Relaxed surfaces of Ga4AsP3 (P-43m)

Miller indices refer to the conventional cell with roughly a = 5.6 Å. A slab's termination, or an adsorbate's site, needn't be the most stable one. Unless it was free, the lattice is the bulk crystal's, which may come from another functional.

A (100) slab with H added as an adsorbate (4 As, 16 Ga, 1 H and 12 P atoms, net moment 1 μB), relaxed in RPBE with the first 22 atoms held:
33
Lattice="5.6154 0 0 0 11.2308 0 0 0 25.1708" pbc="T T F"
As 4.986 10.704 5.581
P 3.265 9.001 5.736
Ga 2.181 3.41 7.112
Ga 1.362 9.891 7.067
Ga 4.332 1.093 7.346
Ga 3.959 7.519 7.416
P 0.008 2.817 8.411
P 2.811 5.652 8.373
P 2.652 0.031 8.622
P 0.134 8.465 8.603
Ga 4.21 4.241 9.812
Ga 1.519 7.023 9.915
Ga 4.165 9.829 9.919
Ga 1.342 1.506 9.962
P 2.8 2.858 11.298
As 0.042 5.629 11.294
As 5.574 0.013 11.377
P 2.815 8.474 11.373
Ga 4.274 7.122 12.709
Ga 4.097 1.408 12.756
Ga 1.45 4.214 12.752
Ga 1.405 9.857 12.859
P 2.962 5.645 14.024
P 5.495 2.851 14.077
P 0.02 8.397 14.221
P 2.762 0.06 14.292
Ga 1.676 1.969 15.305
Ga 1.501 6.879 15.425
Ga 4.303 4.338 15.599
Ga 3.926 9.502 15.646
H 2.67 8.216 15.957
P 2.393 3.456 16.957
As 0.677 5.169 17.087

A (100) slab with H added as an adsorbate (4 As, 16 Ga, 1 H and 12 P atoms, net moment 1 μB), relaxed in RPBE with the first 22 atoms held:
33
Lattice="5.6154 0 0 0 11.2308 0 0 0 25.1708" pbc="T T F"
As 4.986 10.704 5.581
P 3.265 9.001 5.736
Ga 2.181 3.41 7.112
Ga 1.362 9.891 7.067
Ga 4.332 1.093 7.346
Ga 3.959 7.519 7.416
P 0.008 2.817 8.411
P 2.811 5.652 8.373
P 2.652 0.031 8.622
P 0.134 8.465 8.603
Ga 4.21 4.241 9.812
Ga 1.519 7.023 9.915
Ga 4.165 9.829 9.919
Ga 1.342 1.506 9.962
P 2.8 2.858 11.298
As 0.042 5.629 11.294
As 5.574 0.013 11.377
P 2.815 8.474 11.373
Ga 4.274 7.122 12.709
Ga 4.097 1.408 12.756
Ga 1.45 4.214 12.752
Ga 1.405 9.857 12.859
P 2.932 5.671 14.036
P 5.478 2.866 14.068
P 5.586 8.437 14.239
P 2.84 11.221 14.317
Ga 1.584 1.775 15.171
Ga 4.428 4.487 15.517
Ga 1.623 7.108 15.451
Ga 3.66 9.121 15.884
P 2.321 3.588 16.627
As 0.678 5.279 17.072
H 2.518 3.008 17.917

A (100) slab with H added as an adsorbate (4 As, 16 Ga, 1 H and 12 P atoms, net moment 1 μB), relaxed in RPBE with the first 22 atoms held:
33
Lattice="5.6154 0 0 0 11.2308 0 0 0 25.1708" pbc="T T F"
As 4.986 10.704 5.581
P 3.265 9.001 5.736
Ga 2.181 3.41 7.112
Ga 1.362 9.891 7.067
Ga 4.332 1.093 7.346
Ga 3.959 7.519 7.416
P 0.008 2.817 8.411
P 2.811 5.652 8.373
P 2.652 0.031 8.622
P 0.134 8.465 8.603
Ga 4.21 4.241 9.812
Ga 1.519 7.023 9.915
Ga 4.165 9.829 9.919
Ga 1.342 1.506 9.962
P 2.8 2.858 11.298
As 0.042 5.629 11.294
As 5.574 0.013 11.377
P 2.815 8.474 11.373
Ga 4.274 7.122 12.709
Ga 4.097 1.408 12.756
Ga 1.45 4.214 12.752
Ga 1.405 9.857 12.859
P 2.925 5.67 14.036
P 5.503 2.836 14.071
P 5.599 8.436 14.235
P 2.814 0.023 14.303
Ga 1.66 1.863 15.256
Ga 1.792 7.289 15.428
Ga 4.194 4.259 15.512
Ga 3.726 9.257 15.786
As 0.769 5.154 16.682
P 2.384 3.378 16.934
H 0.462 5.297 18.178

A (100) slab with H added as an adsorbate (4 As, 16 Ga, 1 H and 12 P atoms, net moment 1 μB), relaxed in RPBE with the first 22 atoms held:
33
Lattice="5.6154 0 0 0 11.2308 0 0 0 25.1708" pbc="T T F"
As 4.986 10.704 5.581
P 3.265 9.001 5.736
Ga 2.181 3.41 7.112
Ga 1.362 9.891 7.067
Ga 4.332 1.093 7.346
Ga 3.959 7.519 7.416
P 0.008 2.817 8.411
P 2.811 5.652 8.373
P 2.652 0.031 8.622
P 0.134 8.465 8.603
Ga 4.21 4.241 9.812
Ga 1.519 7.023 9.915
Ga 4.165 9.829 9.919
Ga 1.342 1.506 9.962
P 2.8 2.858 11.298
As 0.042 5.629 11.294
As 5.574 0.013 11.377
P 2.815 8.474 11.373
Ga 4.274 7.122 12.709
Ga 4.097 1.408 12.756
Ga 1.45 4.214 12.752
Ga 1.405 9.857 12.859
P 5.465 2.848 14.038
P 2.929 5.653 14.075
P 2.801 0.064 14.252
P 0.021 8.452 14.267
Ga 1.116 6.543 15.306
Ga 1.389 1.672 15.39
Ga 4.126 4.163 15.604
Ga 4.575 10.255 15.566
P 2.23 3.27 16.954
As 0.511 4.974 17.103
H 4.255 9.927 17.076

A (100) slab with H added as an adsorbate (4 As, 16 Ga, 1 H and 12 P atoms, net moment 0.3 μB), relaxed in RPBE with the first 22 atoms held:
33
Lattice="5.6154 0 0 0 11.2308 0 0 0 25.1708" pbc="T T F"
As 4.986 10.704 5.581
P 3.265 9.001 5.736
Ga 2.181 3.41 7.112
Ga 1.362 9.891 7.067
Ga 4.332 1.093 7.346
Ga 3.959 7.519 7.416
P 0.008 2.817 8.411
P 2.811 5.652 8.373
P 2.652 0.031 8.622
P 0.134 8.465 8.603
Ga 4.21 4.241 9.812
Ga 1.519 7.023 9.915
Ga 4.165 9.829 9.919
Ga 1.342 1.506 9.962
P 2.8 2.858 11.298
As 0.042 5.629 11.294
As 5.574 0.013 11.377
P 2.815 8.474 11.373
Ga 4.274 7.122 12.709
Ga 4.097 1.408 12.756
Ga 1.45 4.214 12.752
Ga 1.405 9.857 12.859
P 2.93 5.63 14.009
P 5.447 2.894 14.086
P 2.607 0.257 14.242
P 5.589 8.446 14.289
H 3.514 10.807 15.105
Ga 1.572 2.108 15.41
Ga 1.424 6.885 15.389
Ga 4.202 4.331 15.622
Ga 3.988 7.54 16.207
P 2.302 3.546 17.053
As 0.483 5.281 17.091

A (100) slab (4 As, 16 Ga and 12 P atoms), relaxed in RPBE with the first 22 atoms held:
32
Lattice="5.6154 0 0 0 11.2308 0 0 0 25.1708" pbc="T T F"
As 4.986 10.704 5.581
P 3.265 9.001 5.736
Ga 2.181 3.41 7.112
Ga 1.362 9.891 7.067
Ga 4.332 1.093 7.346
Ga 3.959 7.519 7.416
P 0.008 2.817 8.411
P 2.811 5.652 8.373
P 2.652 0.031 8.622
P 0.134 8.465 8.603
Ga 4.21 4.241 9.812
Ga 1.519 7.023 9.915
Ga 4.165 9.829 9.919
Ga 1.342 1.506 9.962
P 2.8 2.858 11.298
As 0.042 5.629 11.294
As 5.574 0.013 11.377
P 2.815 8.474 11.373
Ga 4.274 7.122 12.709
Ga 4.097 1.408 12.756
Ga 1.45 4.214 12.752
Ga 1.405 9.857 12.859
P 5.479 2.851 14.067
P 2.962 5.646 14.052
P 2.805 0.036 14.297
P 5.605 8.434 14.261
Ga 1.651 1.899 15.252
Ga 1.264 6.695 15.317
Ga 4.244 4.268 15.61
Ga 3.434 9.029 15.587
P 2.343 3.379 16.937
As 0.625 5.082 17.09
